Relaxed surfaces of Hf2IrAl3 (Ama2)

Miller indices refer to the conventional cell with roughly a = 8.6 Å, b = 9.0 Å, c = 5.2 Å. A slab's termination, or an adsorbate's site, needn't be the most stable one. Unless it was free, the lattice is the bulk crystal's, which may come from another functional.

A (010) slab (18 Al, 12 Hf and 6 Ir atoms), relaxed in r2SCAN:
36
Lattice="5.1749 0 0 0 8.5554 0 0 0 27.15" pbc="T T F"
Al 2.656 2.139 7.29
Hf 0.07 0.603 7.715
Hf 0.07 3.675 7.715
Al 3.829 6.417 8.164
Ir 1.125 6.417 8.546
Al 2.566 4.284 9.057
Al 2.566 8.549 9.057
Ir 1.221 2.139 9.668
Al 3.821 2.139 9.839
Hf 5.16 4.841 10.536
Hf 5.16 7.992 10.536
Al 2.644 6.417 10.658
Al 0.03 2.139 11.962
Hf 2.591 0.567 12.109
Hf 2.591 3.711 12.109
Al 1.28 6.417 12.796
Ir 3.827 6.417 12.894
Al 5.106 0 13.575
Al 5.106 4.278 13.575
Ir 3.827 2.139 14.256
Al 1.28 2.139 14.354
Hf 2.591 4.845 15.041
Hf 2.591 7.988 15.041
Al 0.03 6.417 15.188
Al 2.644 2.139 16.492
Hf 5.16 0.563 16.614
Hf 5.16 3.714 16.614
Al 3.821 6.417 17.311
Ir 1.221 6.417 17.482
Al 2.566 0.006 18.093
Al 2.566 4.272 18.093
Ir 1.125 2.139 18.604
Al 3.829 2.139 18.986
Hf 0.07 4.881 19.435
Hf 0.07 7.952 19.435
Al 2.656 6.417 19.86

A (100) slab (12 Al, 8 Hf and 4 Ir atoms), relaxed in r2SCAN with the first 12 atoms held:
24
Lattice="5.1749 0 0 2.5874 4.4984 0 0 0 30.5293" pbc="T T F"
Hf 2.586 3.002 11.778
Al 2.512 0 12.335
Hf 5.174 1.496 12.893
Al 2.601 1.577 14.474
Al 6.479 3.738 14.474
Ir 3.847 3.793 14.474
Hf 5.174 1.496 16.055
Al 2.512 0 16.613
Hf 2.586 3.002 17.17
Ir 1.259 0.706 18.752
Al 3.892 0.761 18.752
Al 5.189 2.922 18.752
Hf 5.255 1.426 7.733
Al 5.227 4.447 7.862
Hf 2.585 2.976 8.668
Ir 1.265 0.721 10.132
Al 3.877 0.757 10.212
Al 5.165 2.95 10.2
Hf 2.599 3.018 20.399
Al 2.541 0.056 20.844
Hf 5.122 1.483 21.569
Ir 3.717 3.711 22.733
Al 2.492 1.484 23.093
Al 6.354 3.711 23.07

A (011) slab (18 Al, 12 Hf and 6 Ir atoms), relaxed in r2SCAN with the first 12 atoms held:
36
Lattice="5.1895 0 0 0 8.5554 0 0 0 27.6409" pbc="T T F"
Al 2.65 2.139 12.033
Al 5.17 2.139 11.986
Hf 3.893 4.835 12.731
Al 1.299 6.417 12.744
Hf 3.893 7.998 12.731
Hf 1.297 0.557 14.222
Ir 3.95 2.139 14.217
Hf 1.297 3.72 14.222
Al 2.526 6.417 14.946
Ir 5.173 6.417 14.921
Al 3.937 0 15.655
Al 3.937 4.278 15.655
Al 0.034 2.139 7.567
Al 2.623 2.139 7.587
Al 3.956 6.417 8.067
Hf 1.359 4.856 8.362
Hf 1.359 7.977 8.362
Hf 3.911 0.548 9.734
Hf 3.911 3.73 9.734
Ir 1.3 2.139 9.762
Ir 2.523 6.417 10.347
Al 5.051 6.417 10.429
Al 1.324 4.279 11.195
Al 1.324 8.554 11.195
Al 0.066 2.139 16.535
Al 2.587 2.139 16.51
Hf 1.313 4.844 17.2
Al 3.973 6.417 17.234
Hf 1.313 7.989 17.2
Hf 3.922 0.538 18.69
Ir 1.348 2.139 18.749
Hf 3.922 3.74 18.69
Ir 2.483 6.417 19.239
Al 5.038 6.417 19.589
Al 1.393 0.016 19.99
Al 1.393 4.261 19.99

A (120) slab (18 Al, 12 Hf and 6 Ir atoms), relaxed in r2SCAN with the first 12 atoms held:
36
Lattice="5.1749 0 0 2.5874 9.6659 0 0 0 26.2873" pbc="T T F"
Hf 2.586 5.682 11.482
Al 2.601 8.732 11.489
Al 5.1 1.693 11.889
Al 5.189 4.32 12.289
Hf 5.174 7.37 12.296
Hf 2.586 2.882 12.954
Ir 3.847 0.128 13.509
Al 1.304 0.154 13.558
Al 2.512 7.572 13.88
Al 3.892 5.325 14.202
Ir 6.434 5.351 14.25
Hf 5.174 2.597 14.806
Al 5.133 6.471 7.484
Hf 5.103 3.609 7.747
Al 5.158 9.251 8.019
Al 2.552 2.215 8.068
Hf 2.616 5.293 8.394
Hf 5.196 0.717 9.02
Ir 3.879 7.683 9.547
Al 6.523 7.688 9.553
Al 5.143 5.48 9.95
Al 1.379 3.193 10.221
Ir 3.89 3.203 10.174
Hf 2.622 0.515 10.815
Al 2.64 1.14 15.523
Hf 5.122 7.792 15.534
Al 2.568 3.766 15.795
Al 2.461 6.379 16.226
Hf 2.568 9.433 16.43
Hf 5.192 4.947 16.955
Ir 1.312 2.4 17.433
Al 3.987 2.274 17.66
Al 2.409 0.048 17.946
Ir 3.974 7.307 17.916
Al 6.477 7.412 18.292
Hf 2.575 4.706 18.51

A (031) slab (24 Al, 16 Hf and 8 Ir atoms), relaxed in r2SCAN with the first 20 atoms held:
48
Lattice="8.5554 0 0 0 8.9716 0 0 0 25.3849" pbc="T T F"
Ir 6.417 5.23 11.322
Al 0 6.668 11.339
Al 4.278 6.668 11.339
Hf 4.835 0.749 11.38
Hf 7.998 0.749 11.38
Hf 0.557 3.743 11.374
Hf 3.72 3.743 11.374
Al 2.139 8.243 11.373
Al 6.417 3.041 12.615
Ir 2.139 1.444 12.695
Al 2.139 5.954 12.748
Al 6.417 7.48 12.689
Ir 6.417 0.736 13.917
Al 0 2.174 13.934
Al 4.278 2.174 13.934
Al 2.139 3.749 13.968
Hf 4.835 5.227 13.974
Hf 7.998 5.227 13.974
Hf 0.557 8.221 13.968
Hf 3.72 8.221 13.968
Al 6.417 7.449 7.544
Al 2.139 6.337 7.617
Al 2.139 3.829 8.649
Al 4.333 2.25 8.742
Al 8.5 2.25 8.742
Hf 4.749 5.318 8.836
Hf 8.084 5.318 8.836
Hf 0.431 8.249 8.868
Hf 3.847 8.249 8.868
Ir 6.417 0.717 8.991
Al 6.417 3.087 10.016
Al 6.417 7.441 10.035
Al 2.139 1.496 10.097
Ir 2.139 5.894 10.149
Al 2.139 1.358 15.235
Al 6.417 2.895 15.289
Al 6.417 7.622 15.348
Ir 2.139 5.837 15.379
Ir 6.417 5.17 16.31
Hf 0.555 3.738 16.51
Hf 3.723 3.738 16.51
Al 4.301 6.641 16.523
Al 8.532 6.641 16.523
Hf 4.666 0.806 16.576
Hf 8.167 0.806 16.576
Al 2.139 8.161 16.58
Ir 2.139 1.87 17.579
Al 6.417 2.987 17.786

A (111) slab (18 Al, 12 Hf and 6 Ir atoms), relaxed in r2SCAN with the first 12 atoms held:
36
Lattice="5.1895 0 0 2.5801 9.66 0 0 0 26.2532" pbc="T T F"
Hf 3.893 7.43 11.473
Al 2.59 0.504 12.065
Al 5.259 0.482 12.107
Al 3.937 2.777 12.335
Al 2.526 5.001 12.701
Ir 5.173 5.012 12.678
Hf 6.487 7.725 13.312
Hf 1.313 2.546 13.977
Ir 3.95 9.128 14.042
Al 3.937 6.566 14.322
Al 3.909 3.94 14.723
Hf 3.907 0.866 14.78
Hf 6.591 9.482 7.827
Al 2.662 2.502 8.11
Al 5.26 2.564 8.1
Al 1.444 4.883 8.411
Al 5.052 7.135 8.616
Ir 2.544 7.254 8.832
Hf 1.329 0.092 9.361
Hf 3.933 4.63 9.92
Ir 3.967 1.503 10.044
Al 6.464 8.608 10.481
Al 6.45 6.006 10.741
Hf 1.321 2.953 10.788
Hf 6.477 5.362 15.389
Al 5.266 8.04 16.038
Al 2.585 8.056 16.018
Al 1.355 0.684 16.29
Ir 2.594 2.928 16.69
Al 5.13 2.914 16.751
Hf 3.889 5.631 17.232
Hf 3.927 0.37 17.859
Ir 6.542 7.143 18.009
Al 1.372 4.635 18.204
Hf 3.992 8.387 18.613
Al 1.441 1.635 18.691

A (320) slab (30 Al, 20 Hf and 10 Ir atoms), relaxed in r2SCAN with the first 24 atoms held:
60
Lattice="5.1749 0 0 2.5874 15.9786 0 0 0 26.4108" pbc="T T F"
Al 5.189 3.613 11.201
Al 2.512 0 11.443
Al 2.601 12.366 11.685
Hf 5.174 8.327 12.317
Ir 3.847 5.541 12.423
Al 1.304 5.587 12.453
Hf 2.586 2.834 12.58
Al 2.512 9.889 12.647
Hf 5.174 0.965 12.715
Al 6.479 14.191 12.842
Ir 3.847 14.237 12.872
Hf 5.174 11.451 12.978
Al 2.601 7.412 13.61
Al 5.1 3.799 13.852
Al 2.601 0.186 14.094
Hf 2.586 12.126 14.726
Ir 6.434 9.34 14.832
Al 3.892 9.386 14.861
Hf 5.174 6.634 14.988
Hf 2.586 4.764 15.123
Al 5.1 13.688 15.056
Al 1.304 2.011 15.251
Ir 3.847 2.058 15.28
Hf 2.586 15.25 15.386
Al 3.846 13.955 7.539
Hf 5.142 0.816 7.665
Al 2.52 2.427 7.712
Al 1.247 6.449 7.957
Hf 2.603 9.234 8.03
Hf 5.289 11.258 7.96
Ir 6.455 13.885 7.964
Hf 5.076 3.862 8.226
Ir 3.741 6.606 8.304
Al 5.141 15.861 8.718
Al 2.676 12.066 8.945
Al 5.204 8.529 9.138
Hf 2.576 4.565 9.855
Ir 1.18 1.713 9.97
Al 3.789 1.84 10.042
Hf 2.563 15.012 10.155
Al 5.158 6.091 10.288
Hf 5.191 13.15 10.279
Ir 6.465 10.397 10.406
Al 3.936 10.344 10.464
Hf 2.606 7.614 10.572
Al 5.182 11.21 15.983
Al 2.574 7.61 16.221
Al 5.138 3.97 16.504
Hf 5.195 15.916 17.109
Ir 3.793 13.075 17.212
Al 6.406 13.191 17.339
Hf 2.519 10.431 17.381
Al 5.151 1.487 17.549
Ir 1.398 5.782 17.493
Hf 5.172 8.548 17.528
Hf 2.493 3.146 17.688
Al 3.99 5.906 17.76
Al 2.708 15.03 18.293
Al 4.996 11.183 18.568
Al 2.505 7.837 18.77

A (001) slab (24 Al, 16 Hf and 8 Ir atoms), relaxed in r2SCAN with the first 20 atoms held:
48
Lattice="8.5554 0 0 0 8.9968 0 0 0 25.305" pbc="T T F"
Al 0 4.498 11.295
Al 4.278 4.498 11.295
Hf 4.835 1.496 11.37
Hf 7.998 1.496 11.37
Al 2.139 2.922 11.384
Al 6.417 6.075 11.384
Hf 0.557 7.501 11.37
Hf 3.72 7.501 11.37
Ir 2.139 0.706 12.63
Ir 6.417 8.291 12.63
Al 6.417 3.738 12.675
Al 2.139 5.259 12.675
Al 0 0 13.883
Al 4.278 0 13.883
Al 6.417 1.577 13.972
Hf 0.557 3.002 13.957
Hf 3.72 3.002 13.957
Hf 4.835 5.994 13.957
Hf 7.998 5.994 13.957
Al 2.139 7.42 13.972
Al 6.417 4.023 7.566
Al 2.139 4.974 7.566
Al 6.417 1.615 8.657
Al 2.139 7.381 8.657
Al 0 0 8.776
Al 4.278 0 8.776
Hf 0.53 3.028 8.832
Hf 3.748 3.028 8.832
Hf 4.807 5.969 8.832
Hf 8.026 5.969 8.832
Al 2.139 0.758 10.074
Ir 6.417 3.713 10.123
Ir 2.139 5.284 10.123
Al 6.417 8.239 10.074
Al 2.139 0.867 15.17
Al 6.417 8.13 15.17
Ir 6.417 3.656 15.345
Ir 2.139 5.341 15.345
Al 0 4.498 16.437
Al 4.278 4.498 16.437
Hf 4.794 1.497 16.535
Hf 8.039 1.497 16.535
Hf 0.517 7.5 16.535
Hf 3.761 7.5 16.535
Al 2.139 2.982 16.638
Al 6.417 6.015 16.638
Ir 2.139 0.381 17.49
Ir 6.417 8.616 17.49

A (110) slab (24 Al, 16 Hf and 8 Ir atoms), relaxed in r2SCAN:
48
Lattice="5.1749 0 0 0 12.4152 0 0 0 27.1694" pbc="T T F"
Al 3.775 1.982 7.779
Hf 0.176 11.699 7.809
Ir 1.201 1.713 8.121
Al 0.033 8.776 8.434
Hf 2.601 4.722 8.459
Al 5.169 6.247 8.806
Al 2.684 12.403 9.03
Al 0.004 3.566 9.327
Hf 2.557 7.706 9.53
Ir 1.264 10.471 9.948
Al 3.886 10.3 10.011
Hf 5.161 0.701 10.403
Hf 2.578 2.568 10.635
Ir 3.808 5.204 10.887
Al 1.238 5.301 10.986
Hf 5.141 7.968 11.377
Al 2.615 12.068 11.624
Al 5.094 3.264 12.04
Al 2.489 9.442 12.026
Al 2.594 6.828 12.464
Hf 5.165 10.914 12.664
Al 1.28 1.233 13.081
Ir 3.823 1.308 13.131
Hf 2.583 3.957 13.456
Hf 5.17 5.822 13.713
Ir 1.236 8.471 14.038
Al 3.868 8.546 14.088
Hf 2.578 11.281 14.505
Al 0.007 2.951 14.705
Al 5.076 0.338 15.144
Al 2.506 6.516 15.129
Al 0.028 10.126 15.545
Hf 2.553 1.812 15.793
Al 3.825 4.479 16.183
Ir 1.221 4.576 16.282
Hf 5.166 7.211 16.534
Hf 2.573 9.078 16.766
Ir 3.852 11.724 17.222
Al 1.299 11.895 17.159
Hf 5.145 2.073 17.64
Al 2.591 6.214 17.842
Al 0.097 9.791 18.139
Al 2.582 3.532 18.364
Al 2.621 1.003 18.735
Hf 0.014 5.057 18.71
Ir 3.788 8.067 19.049
Al 1.188 7.797 19.391
Hf 2.763 10.496 19.361

A (131) slab (30 Al, 20 Hf and 10 Ir atoms), relaxed in r2SCAN with the first 24 atoms held:
60
Lattice="8.9716 0 0 4.4773 8.9402 0 0 0 27.0114" pbc="T T F"
Al 10.408 6.911 11.22
Al 9.7 2.425 11.273
Al 5.969 6.889 11.292
Hf 5.228 3.938 11.733
Al 2.304 4.481 11.862
Hf 8.222 5.003 12.062
Ir 7.528 2.041 12.539
Ir 3.742 6.533 12.466
Al 3.017 2.025 12.589
Hf 8.222 8.029 12.98
Al 11.275 8.575 13.104
Hf 0.751 0.158 13.298
Al 5.93 6.158 13.703
Al 5.223 1.672 13.756
Al 10.463 6.136 13.775
Hf 9.723 3.185 14.216
Al 6.798 3.728 14.345
Hf 3.745 4.25 14.545
Ir 8.236 5.78 14.949
Ir 3.051 1.288 15.022
Al 7.511 1.272 15.072
Hf 3.745 7.276 15.463
Al 6.798 7.822 15.587
Hf 9.723 8.345 15.781
Al 2.715 3.559 7.623
Ir 7.773 3.414 7.839
Al 6.655 1.148 8.055
Ir 12.721 8.128 8.088
Hf 3.69 0.845 8.224
Hf 9.634 1.617 8.369
Al 6.115 7.742 8.558
Al 5.194 3.286 8.671
Al 10.341 7.633 8.681
Hf 9.623 4.727 9.265
Al 6.768 5.232 9.394
Hf 3.717 5.755 9.479
Ir 8.199 7.291 9.934
Ir 3.075 2.754 10.078
Al 7.445 2.769 10.161
Hf 12.699 8.768 10.516
Al 2.295 0.372 10.688
Hf 5.256 0.912 10.821
Al 0.762 0.906 16.166
Al 10.435 5.405 16.217
Al 5.988 5.347 16.264
Hf 5.233 2.445 16.657
Al 2.3 2.964 16.807
Hf 8.282 3.528 17
Ir 3.774 5.01 17.528
Al 3.031 0.496 17.639
Ir 7.672 0.485 17.612
Hf 8.282 6.546 17.882
Al 11.235 7.044 18.09
Hf 5.17 7.503 18.119
Al 5.35 0.222 18.684
Al 10.408 4.492 18.834
Al 6.093 4.727 18.762
Hf 9.673 1.645 18.962
Al 6.744 2.282 19.266
Hf 3.848 2.885 19.273

A (101) slab (30 Al, 20 Hf and 10 Ir atoms), relaxed in r2SCAN with the first 22 atoms held:
60
Lattice="8.9968 0 0 0 9.9987 0 0 0 25.2385" pbc="T T F"
Al 0 4.96 10.745
Al 4.498 9.96 10.745
Al 3.738 2.505 10.818
Ir 8.291 2.482 10.78
Al 0.761 7.504 10.818
Ir 5.204 7.481 10.78
Hf 5.994 4.522 11.097
Hf 7.501 9.521 11.097
Al 1.577 3.176 11.928
Al 2.922 8.176 11.928
Hf 5.994 1.816 12.734
Hf 7.501 6.815 12.734
Al 0 1.3 12.959
Ir 3.793 3.821 12.994
Al 8.236 3.844 13.032
Al 4.498 6.3 12.959
Ir 0.706 8.82 12.994
Al 5.259 8.844 13.032
Hf 3.002 0.862 13.311
Hf 1.496 5.861 13.311
Al 6.075 4.515 14.142
Al 7.42 9.515 14.142
Al 1.72 0.512 7.64
Al 2.778 5.512 7.64
Hf 7.582 4.276 8.394
Hf 5.913 9.275 8.394
Al 8.351 1.196 8.532
Al 4.396 3.577 8.483
Al 5.144 6.195 8.532
Al 0.102 8.577 8.483
Ir 3.854 1.023 8.633
Ir 0.645 6.022 8.633
Hf 1.486 3.183 8.893
Hf 3.013 8.183 8.893
Al 6.096 1.862 9.695
Al 7.399 6.861 9.695
Hf 1.498 0.47 10.57
Hf 3 5.469 10.57
Hf 1.516 3.177 14.975
Hf 2.982 8.176 14.975
Al 0.82 0.171 15.179
Ir 5.205 0.203 15.211
Al 4.506 2.65 15.183
Al 3.678 5.17 15.179
Ir 8.291 5.203 15.211
Al 8.989 7.65 15.183
Hf 7.526 2.181 15.534
Hf 5.97 7.18 15.534
Al 2.925 0.914 16.417
Al 1.573 5.913 16.417
Hf 5.962 4.513 17.11
Hf 7.533 9.513 17.11
Ir 0.472 1.4 17.267
Ir 4.027 6.399 17.267
Al 8.988 3.937 17.436
Al 4.507 8.936 17.436
Al 5.357 1.636 17.506
Al 8.138 6.635 17.506
Hf 3.034 3.698 17.586
Hf 1.464 8.698 17.586

A (211) slab (24 Al, 16 Hf and 8 Ir atoms), relaxed in r2SCAN with the first 18 atoms held:
48
Lattice="5.1895 0 0 -0.0292 12.3969 0 0 0 26.9752" pbc="T T F"
Al 3.908 4.917 11.58
Al 1.298 11.115 11.58
Ir 3.921 7.433 12.136
Hf 1.284 3.402 12.254
Ir 2.564 0.725 12.622
Al 5.106 0.707 12.639
Hf 3.864 10.37 13.061
Hf 1.268 8.521 13.284
Al 0.041 5.768 13.724
Al 2.56 5.802 13.691
Hf 3.877 3.092 14.091
Al 1.27 11.451 14.215
Al 1.328 1.67 14.676
Al 3.908 7.869 14.676
Ir 1.34 4.187 15.232
Hf 3.893 0.156 15.35
Al 2.497 9.858 15.735
Ir 5.144 9.876 15.717
Al 0.001 12.208 7.585
Al 2.615 12.3 7.582
Hf 3.863 9.673 8.093
Al 1.121 5.655 8.15
Al 1.277 8.151 8.426
Al 4.02 1.939 8.554
Ir 1.331 10.65 9.018
Hf 3.835 6.639 9.178
Al 2.547 3.994 9.476
Ir -0.007 3.986 9.599
Hf 1.31 1.284 9.846
Hf 3.833 11.801 10.285
Al 2.609 9.001 10.636
Al 5.147 9.03 10.602
Hf 1.275 6.325 11.032
Al 3.874 2.311 11.141
Hf 1.274 7.085 16.176
Hf 3.809 5.223 16.443
Al 5.136 2.511 16.728
Al 2.617 2.481 16.777
Hf 1.265 12.222 17.153
Al 3.941 8.262 17.34
Al 1.247 4.509 17.903
Al 3.871 10.955 17.906
Hf 1.33 9.247 18.311
Ir 3.918 1.091 18.438
Ir 2.497 6.605 18.497
Al 5.096 6.561 18.913
Hf 3.838 3.727 19.065
Hf 1.251 1.837 19.262
